Relaxed surfaces of Ti2CdC (P63/mmc)

Miller indices refer to the conventional cell with roughly a = 3.1 Å, c = 14.3 Å. A slab's termination, or an adsorbate's site, needn't be the most stable one. Unless it was free, the lattice is the bulk crystal's, which may come from another functional.

A (10-12) slab (10 C, 10 Cd and 20 Ti atoms), relaxed in PBEsol:
40
Lattice="3.0625 0 0 0 15.2762 0 0 0 27.0858" pbc="T T F"
Ti 0 4.788 7.573
Cd 0 2.01 8.247
Ti 1.531 14.742 8.29
C 1.531 5.75 8.459
C 0 13.409 8.504
Ti 1.531 12.076 9.046
Cd 0 9.502 9.07
Ti 0 6.483 9.712
Ti 1.531 4.073 9.838
Ti 0 13.88 10.617
Cd 1.531 1.162 10.748
C 0 4.863 11.052
C 1.531 12.517 11.076
Cd 1.531 8.514 11.473
Ti 0 11.169 11.497
Ti 1.531 5.613 12.238
Ti 0 3.211 12.322
Ti 1.531 12.958 13.105
Cd 0 0.281 13.181
C 1.531 3.954 13.543
C 0 11.592 13.543
Cd 0 7.628 13.905
Ti 1.531 10.226 13.981
Ti 1.531 2.296 14.848
Ti 0 4.697 14.764
Ti 0 12.015 15.588
Cd 1.531 14.671 15.613
C 0 3.045 16.033
C 1.531 10.668 16.01
Cd 1.531 6.747 16.337
Ti 0 9.305 16.469
Ti 1.531 3.836 17.248
Ti 0 1.426 17.374
Ti 1.531 11.109 18.04
Cd 0 13.683 18.016
C 1.531 2.158 18.627
C 0 9.776 18.582
Cd 0 5.899 18.839
Ti 1.531 8.442 18.795
Ti 0 3.12 19.513

A (10-10) slab (8 C, 8 Cd and 16 Ti atoms), relaxed in PBEsol:
32
Lattice="3.0625 0 0 0 14.3256 0 0 0 26.1929" pbc="T T F"
Cd 1.531 3.581 7.53
Ti 0 1.133 8.412
Ti 0 6.03 8.412
C 1.531 7.205 9.06
C 1.531 14.283 9.06
Ti 0 8.275 10.037
Ti 0 13.214 10.037
Cd 0 3.581 10.152
Cd 1.531 10.744 10.824
Ti 1.531 1.133 10.876
Ti 1.531 6.03 10.876
C 0 0.013 11.785
C 0 7.15 11.785
Ti 1.531 8.277 12.633
Ti 1.531 13.211 12.633
Cd 1.531 3.581 12.727
Cd 0 10.744 13.466
Ti 0 1.114 13.56
Ti 0 6.048 13.56
C 1.531 7.176 14.408
C 1.531 14.313 14.408
Ti 0 8.296 15.317
Ti 0 13.193 15.317
Cd 0 3.581 15.369
Cd 1.531 10.744 16.04
Ti 1.531 1.112 16.156
Ti 1.531 6.051 16.156
C 0 0.042 17.133
C 0 7.12 17.133
Ti 1.531 8.295 17.781
Ti 1.531 13.193 17.781
Cd 0 10.744 18.662

A (20-23) slab (18 C, 18 Cd and 36 Ti atoms), relaxed in PBEsol with the first 26 atoms held:
72
Lattice="3.0625 0 0 1.5313 29.7356 0 0 0 27.4582" pbc="T T F"
C 3.063 27.607 11.696
Ti 1.531 6.326 12.209
Cd 3.063 16.308 12.229
Ti 1.531 26.289 12.248
C 1.531 19.995 12.335
Ti 1.531 13.701 12.422
Cd 3.063 23.683 12.442
Ti 3.063 3.928 12.461
C 3.063 12.384 12.974
Cd 3.063 1.085 13.506
Ti 1.531 11.067 13.526
Ti 3.063 20.839 13.487
C 1.531 4.773 13.613
Cd 3.063 8.46 13.719
Ti 1.531 18.441 13.739
Ti 3.063 28.214 13.7
C 1.531 26.897 14.252
Ti 3.063 5.617 14.765
Cd 1.531 15.598 14.784
Ti 3.063 25.58 14.804
C 3.063 19.286 14.891
Ti 1.531 3.219 15.017
Ti 3.063 12.992 14.978
Cd 1.531 22.973 14.997
C 1.531 11.674 15.53
Ti 1.531 20.13 16.043
Ti 3.063 5.246 7.638
Cd 3.063 2.464 8.459
C 1.531 6.269 8.47
Ti 3.063 29.631 8.748
Ti 1.531 19.676 8.866
C 1.531 28.316 9.067
Ti 3.063 7.026 9.707
Cd 1.531 16.927 9.705
C 3.063 20.694 9.684
Ti 3.063 27.024 9.704
Ti 1.531 4.631 9.911
Cd 1.531 24.463 9.942
Ti 3.063 14.363 10
C 1.531 13.062 10.352
Ti 1.531 21.512 10.879
Cd 1.531 1.776 11.024
Ti 3.063 11.766 11.003
C 3.063 5.479 11.086
Cd 1.531 9.177 11.15
Ti 1.531 28.931 11.142
Ti 3.063 19.124 11.184
Cd 1.531 0.397 16.03
C 3.063 4.058 16.15
Ti 3.063 10.355 16.1
Cd 1.531 7.78 16.191
Ti 3.063 17.758 16.337
Ti 1.531 27.488 16.257
C 3.063 26.183 16.796
Ti 1.531 4.942 17.298
Cd 3.063 14.827 17.281
Ti 1.531 24.862 17.369
Ti 1.531 12.271 17.523
C 1.531 18.576 17.531
Cd 3.063 22.298 17.453
Ti 3.063 2.553 17.614
C 3.063 10.986 18.168
Ti 1.531 9.676 18.493
Ti 3.063 19.519 18.475
Cd 1.531 29.349 18.523
Cd 3.063 7.132 18.726
C 1.531 3.38 18.805
Ti 3.063 26.783 18.786
C 1.531 25.501 19.439
Ti 3.063 4.408 19.614
Ti 3.063 24.193 19.751
Cd 1.531 21.607 20.029

A (10-11) slab (8 C, 8 Cd and 16 Ti atoms), relaxed in PBEsol with the first 13 atoms held:
32
Lattice="3.0625 0 0 1.5313 14.5691 0 0 0 25.9877" pbc="T T F"
C 3.063 6.077 11.031
Cd 1.531 2.395 11.249
Ti 1.531 14.384 11.67
Ti 1.531 7.019 12.105
C 3.063 13.121 12.335
Ti 3.063 4.653 12.566
Ti 1.531 11.857 13
Cd 3.063 9.277 13.422
C 1.531 5.595 13.639
Cd 3.063 1.912 13.857
Ti 3.063 13.902 14.278
Ti 3.063 6.537 14.713
C 1.531 12.638 14.943
Ti 3.063 5.55 7.621
C 1.531 6.64 8.363
Cd 3.063 2.832 8.659
Ti 1.531 0.28 9.203
Ti 3.063 7.502 9.526
C 1.531 13.579 9.661
Ti 1.531 5.135 9.943
Ti 3.063 12.34 10.42
Cd 1.531 9.768 10.789
Ti 1.531 4.197 15.213
Ti 3.063 11.371 15.625
Cd 1.531 8.818 15.931
C 3.063 5.118 16.331
Cd 1.531 1.359 16.411
Ti 1.531 13.401 16.878
Ti 1.531 6.138 17.189
C 3.063 12.18 17.635
Ti 1.531 10.906 18.061
Cd 3.063 8.353 18.555

A (10-13) slab (20 C, 20 Cd and 40 Ti atoms), relaxed in PBEsol:
80
Lattice="6.125 0 0 1.5313 16.387 0 0 0 26.293" pbc="T T F"
C 6.124 6.115 7.551
Ti 3.063 4.433 8.449
Cd 1.569 9.86 8.394
Cd 4.557 9.86 8.396
Ti 6.123 4.374 8.451
C 1.531 13.843 8.454
C 4.594 13.841 8.455
Ti 3.064 15.195 8.46
Ti 6.125 15.191 8.451
Ti 1.496 6.783 8.616
Ti 4.625 6.782 8.614
Cd 3.064 1.436 8.736
Cd 6.124 1.393 8.777
Ti 3.062 12.439 8.772
Ti 6.125 12.43 8.773
C 1.528 5.003 9.676
C 4.595 5.004 9.678
Cd 3.063 8.517 10.648
Cd 6.124 8.51 10.637
Ti 1.53 13.956 10.616
Ti 4.595 13.954 10.616
Ti 1.54 3.149 10.668
Ti 4.584 3.15 10.671
C 3.062 12.537 10.846
C 6.126 12.533 10.845
Ti 6.124 5.517 11.028
Ti 3.062 5.551 10.992
Ti 1.532 11.137 11.049
Ti 4.593 11.138 11.049
Cd 1.537 0.103 11.093
Cd 4.588 0.103 11.09
C 3.062 3.698 11.994
C 6.125 3.681 11.996
Cd 1.529 7.271 12.922
Cd 4.595 7.267 12.922
Ti 3.063 12.65 12.919
Ti 6.125 12.648 12.918
Ti 6.128 1.845 12.986
Ti 3.06 1.854 12.981
C 1.531 11.236 13.146
C 4.594 11.236 13.146
Ti 1.528 4.24 13.307
Ti 4.596 4.231 13.312
Ti 3.063 9.824 13.375
Ti 6.125 9.822 13.374
Cd 1.533 15.201 13.371
Cd 4.592 15.205 13.371
C 1.532 2.404 14.297
C 4.594 2.387 14.299
Cd 3.068 5.982 15.203
Cd 6.119 5.981 15.2
Ti 1.53 11.335 15.244
Ti 4.595 11.334 15.244
Ti 4.594 0.534 15.301
Ti 1.532 0.567 15.265
C 3.062 9.939 15.448
C 6.126 9.935 15.447
Ti 3.073 2.935 15.622
Ti 6.116 2.935 15.625
Cd 6.125 13.954 15.645
Ti 1.533 8.515 15.677
Ti 4.592 8.517 15.677
Cd 3.064 13.962 15.656
C 3.061 1.081 16.615
C 6.128 1.082 16.617
Cd 1.533 4.692 17.516
Ti 3.062 10.042 17.52
Ti 6.125 10.033 17.521
Cd 4.592 4.649 17.557
Ti 1.567 15.689 17.677
Ti 4.562 15.689 17.679
Ti 1.533 1.71 17.842
Ti 4.593 1.652 17.844
Ti 3.063 7.281 17.842
Ti 6.124 7.277 17.833
C 1.531 8.628 17.839
C 4.593 8.63 17.838
Cd 1.493 12.612 17.899
Cd 4.63 12.612 17.897
C 3.064 16.357 18.742

A (10-13) slab (10 C, 10 Cd and 20 Ti atoms), relaxed in PBEsol with the first 15 atoms held:
40
Lattice="3.0625 0 0 1.5313 16.387 0 0 0 26.6794" pbc="T T F"
Cd 3.063 8.534 12.022
Ti 1.531 13.933 11.987
Ti 1.531 3.135 12.057
C 3.063 12.524 12.215
Cd 1.531 0.126 12.409
Ti 3.063 5.525 12.374
Ti 1.531 11.114 12.444
C 3.063 3.686 13.375
Cd 1.531 7.246 14.341
Ti 3.063 12.646 14.306
Ti 3.063 1.847 14.376
C 1.531 11.236 14.534
Ti 1.531 4.238 14.692
Cd 1.531 15.225 14.727
Ti 3.063 9.826 14.762
Ti 3.063 0.07 7.493
Cd 3.063 11.177 7.504
C 3.063 15.101 7.493
Ti 1.531 5.457 7.626
Cd 1.531 2.6 7.838
Ti 1.531 13.715 7.822
C 3.063 6.249 8.66
Ti 3.063 15.226 9.659
Ti 3.063 4.381 9.752
Cd 1.531 9.819 9.768
C 1.531 13.806 9.906
Ti 1.531 6.784 10.014
Ti 3.063 12.41 10.131
Cd 3.063 1.366 10.164
C 1.531 4.972 11.076
C 1.531 2.395 15.673
Ti 1.531 11.346 16.602
Cd 3.063 5.959 16.681
Ti 1.531 0.603 16.762
C 3.063 9.942 16.925
Ti 3.063 3.017 16.978
Ti 1.531 8.59 16.953
Cd 3.063 13.905 16.97
C 3.063 1.159 18.093
Ti 1.531 2.013 19.108

A (0001) slab (4 C, 4 Cd and 8 Ti atoms), relaxed in PBEsol:
16
Lattice="3.0625 0 0 0 5.3044 0 0 0 29.0256" pbc="T T F"
Cd 1.531 1.17 7.604
Ti 1.531 4.376 9.805
Ti 0 1.734 9.859
C 1.531 2.622 10.947
C 0 5.25 10.916
Ti 1.531 0.834 12.052
Ti 0 3.503 12.06
Cd 0 1.728 14.512
Cd 1.531 4.38 14.513
Ti 1.531 0.851 16.966
Ti 0 3.487 16.973
C 1.531 2.597 18.11
C 0 5.274 18.079
Ti 0 1.724 19.221
Ti 1.531 4.387 19.167
Cd 0 3.822 21.422

A (30-32) slab (24 C, 24 Cd and 48 Ti atoms), relaxed in PBEsol with the first 40 atoms held:
96
Lattice="3.0625 0 0 0 43.3031 0 0 0 27.5599" pbc="T T F"
Ti 1.531 19.672 11.737
Ti 0 26.889 11.737
C 0 13.568 11.874
C 1.531 35.22 11.874
Ti 0 0.247 12.012
Ti 1.531 7.464 12.012
Cd 1.531 24.34 12.313
Cd 0 31.557 12.313
Ti 0 5.129 12.614
Ti 1.531 12.347 12.614
C 0 20.677 12.752
C 1.531 42.328 12.752
Ti 1.531 29.007 12.889
Ti 0 36.224 12.889
Cd 0 9.797 13.191
Cd 1.531 17.014 13.191
Ti 1.531 33.89 13.492
Ti 0 41.107 13.492
C 1.531 6.134 13.629
C 0 27.786 13.629
Ti 0 14.465 13.767
Ti 1.531 21.682 13.767
Cd 0 2.471 14.068
Cd 1.531 38.557 14.068
Ti 0 19.347 14.369
Ti 1.531 26.564 14.369
C 1.531 13.243 14.507
C 0 34.895 14.507
Ti 0 7.139 14.644
Ti 1.531 43.225 14.644
Cd 0 24.015 14.945
Cd 1.531 31.232 14.945
Ti 1.531 4.804 15.247
Ti 0 12.022 15.247
C 1.531 20.352 15.384
C 0 42.004 15.384
Ti 0 28.682 15.522
Ti 1.531 35.9 15.522
Cd 1.531 9.472 15.823
Cd 0 16.689 15.823
Ti 0 5.708 7.647
Cd 1.531 17.645 8.07
C 1.531 6.846 8.312
Ti 1.531 34.492 8.501
Ti 0 15.094 8.663
Cd 0 3.073 8.881
C 1.531 13.848 9.169
C 0 35.624 9.177
Ti 0 19.97 9.276
Ti 0 7.781 9.418
Ti 1.531 0.567 9.533
Cd 1.531 31.842 9.7
Ti 1.531 5.448 9.987
Ti 0 12.667 10.009
C 1.531 21.056 10.069
C 0 42.625 10.057
Ti 1.531 36.552 10.288
Ti 0 29.331 10.396
Cd 1.531 10.125 10.529
Cd 0 17.325 10.669
Ti 0 34.214 10.844
C 1.531 28.086 10.924
Ti 1.531 41.434 10.887
C 0 6.461 11.02
Ti 1.531 14.79 11.116
Ti 0 22.003 11.164
Cd 0 38.89 11.411
Cd 1.531 2.788 11.506
Ti 1.531 40.778 16.141
Ti 0 33.593 16.16
C 0 5.79 16.325
C 1.531 27.466 16.254
Ti 1.531 14.143 16.369
Ti 0 21.348 16.42
Cd 0 38.248 16.6
Cd 1.531 2.062 16.654
Ti 1.531 19.016 16.968
Ti 0 26.232 17.011
Ti 1.531 6.843 17.142
C 0 12.957 17.204
C 1.531 34.579 17.221
Ti 0 42.878 17.272
Cd 1.531 23.693 17.466
Cd 0 30.826 17.53
Ti 1.531 11.719 17.725
Ti 0 35.648 18.017
C 0 19.953 18.072
Ti 1.531 28.328 18.148
C 1.531 41.704 18.099
Cd 0 9.161 18.428
Ti 0 40.458 18.6
Ti 1.531 21.035 18.871
C 0 27.151 18.972
Cd 1.531 37.94 19.247
Ti 1.531 25.901 19.467
Cd 0 23.354 20.067

A (20-21) slab (16 C, 16 Cd and 32 Ti atoms), relaxed in PBEsol with the first 28 atoms held:
64
Lattice="3.0625 0 0 1.5313 28.7738 0 0 0 27.0177" pbc="T T F"
Ti 1.531 19.873 11.311
Cd 1.531 2.996 11.525
C 3.063 13.776 11.635
Cd 1.531 24.556 11.745
Ti 1.531 7.679 11.958
Ti 3.063 0.465 12.178
C 3.063 20.908 12.295
Ti 1.531 12.577 12.412
Ti 3.063 5.364 12.632
Cd 1.531 17.26 12.845
C 3.063 28.04 12.955
Cd 3.063 10.047 13.065
Ti 1.531 21.943 13.279
Ti 3.063 14.73 13.499
C 1.531 6.399 13.616
Ti 1.531 26.842 13.732
Ti 3.063 19.628 13.952
Cd 3.063 2.751 14.166
C 1.531 13.531 14.276
Cd 3.063 24.311 14.386
Ti 3.063 7.434 14.599
Ti 1.531 0.22 14.819
C 1.531 20.664 14.936
Ti 3.063 12.333 15.053
Ti 1.531 5.119 15.273
Cd 3.063 17.016 15.486
C 1.531 27.796 15.596
Cd 1.531 9.802 15.706
Ti 3.063 5.81 7.636
Cd 1.531 17.735 7.713
C 1.531 6.962 8.275
Ti 3.063 15.203 8.378
Ti 3.063 20.096 8.842
Cd 3.063 3.197 8.912
C 1.531 13.973 8.922
Ti 3.063 7.925 9.358
C 1.531 21.206 9.603
Ti 1.531 0.701 9.68
Ti 3.063 12.818 9.798
Ti 1.531 5.608 9.986
Cd 3.063 17.494 10.316
C 1.531 28.252 10.253
Cd 1.531 10.295 10.397
Ti 3.063 22.186 10.669
Ti 1.531 14.974 10.839
C 3.063 6.647 10.995
Ti 3.063 27.087 11.12
Ti 3.063 21.689 15.942
Ti 1.531 14.487 16.11
C 3.063 6.137 16.32
Ti 3.063 26.587 16.386
Ti 1.531 19.374 16.559
Cd 1.531 2.415 16.768
Cd 1.531 24.063 16.916
C 3.063 13.328 16.98
Ti 1.531 7.214 17.104
Ti 1.531 12.105 17.538
Ti 1.531 28.715 17.462
C 3.063 20.344 17.634
Cd 3.063 9.57 18.319
C 3.063 27.563 18.32
Ti 1.531 21.449 18.401
Ti 1.531 26.328 18.852
Cd 3.063 23.802 19.522

A (30-31) slab (24 C, 24 Cd and 48 Ti atoms), relaxed in PBEsol with the first 43 atoms held:
96
Lattice="3.0625 0 0 1.5313 43.0587 0 0 0 27.4947" pbc="T T F"
Ti 3.063 27.26 11.472
C 1.531 42.732 11.541
Ti 1.531 15.146 11.61
Cd 3.063 31.954 11.762
Ti 1.531 20.056 11.913
C 3.063 6.822 11.983
Ti 3.063 36.648 12.052
Cd 1.531 24.75 12.203
C 3.063 13.972 12.424
Ti 3.063 41.558 12.355
Ti 1.531 29.444 12.493
Cd 1.531 3.193 12.644
Ti 1.531 34.354 12.796
Ti 1.531 7.888 12.934
C 3.063 21.121 12.865
Cd 1.531 39.048 13.086
Ti 1.531 12.798 13.237
C 3.063 28.27 13.306
Ti 3.063 0.684 13.375
Cd 1.531 17.492 13.527
Ti 3.063 5.594 13.678
C 3.063 35.419 13.747
Ti 1.531 22.186 13.816
Cd 3.063 10.288 13.968
Ti 1.531 27.096 14.119
C 3.063 42.569 14.189
Ti 3.063 14.982 14.258
Cd 1.531 31.79 14.409
C 1.531 6.659 14.63
Ti 3.063 19.893 14.561
Ti 1.531 36.484 14.699
Cd 3.063 24.587 14.85
Ti 1.531 41.395 15.002
C 1.531 13.808 15.071
Ti 3.063 29.281 15.14
Cd 3.063 3.03 15.292
Ti 3.063 34.191 15.443
C 1.531 20.958 15.512
Ti 3.063 7.724 15.581
Cd 3.063 38.885 15.733
Ti 3.063 12.634 15.884
Ti 1.531 0.52 16.022
C 1.531 28.107 15.953
Cd 1.531 3.512 7.506
Ti 1.531 34.653 7.787
Ti 3.063 1.001 8.243
Cd 1.531 17.813 8.378
C 3.063 35.823 8.392
Ti 3.063 5.914 8.546
C 3.063 42.847 8.824
Ti 3.063 15.306 9.134
Cd 1.531 32.081 9.14
C 1.531 7.046 9.273
Ti 3.063 20.205 9.438
Ti 1.531 36.816 9.446
C 1.531 14.095 9.716
Ti 1.531 41.719 9.735
Ti 3.063 29.615 9.985
Cd 3.063 3.351 10.11
Ti 3.063 34.519 10.143
C 1.531 21.336 10.165
Ti 3.063 8.053 10.315
Cd 3.063 39.217 10.412
Ti 3.063 12.961 10.618
C 1.531 28.405 10.587
Ti 1.531 0.847 10.71
Ti 1.531 5.761 11.012
Cd 3.063 17.649 10.992
C 1.531 35.587 11.12
Ti 3.063 22.348 11.2
Cd 1.531 10.455 11.298
Cd 3.063 17.322 16.194
Ti 1.531 5.431 16.295
Cd 1.531 10.131 16.502
Ti 3.063 22.014 16.486
C 1.531 35.24 16.458
Ti 3.063 26.923 16.779
Ti 1.531 14.818 16.877
C 1.531 42.44 16.909
Cd 3.063 31.534 17.02
Ti 1.531 19.719 17.175
Ti 3.063 36.34 17.21
C 3.063 6.444 17.33
Cd 1.531 24.417 17.386
Ti 3.063 41.229 17.496
C 3.063 13.685 17.779
Ti 1.531 29.083 17.79
Ti 1.531 7.574 18.058
C 3.063 20.722 18.219
Ti 1.531 12.474 18.362
Cd 1.531 38.724 18.359
C 3.063 27.957 18.683
Ti 1.531 21.85 18.951
Cd 3.063 9.968 19.114
Ti 1.531 26.739 19.252
Cd 3.063 24.235 20.001
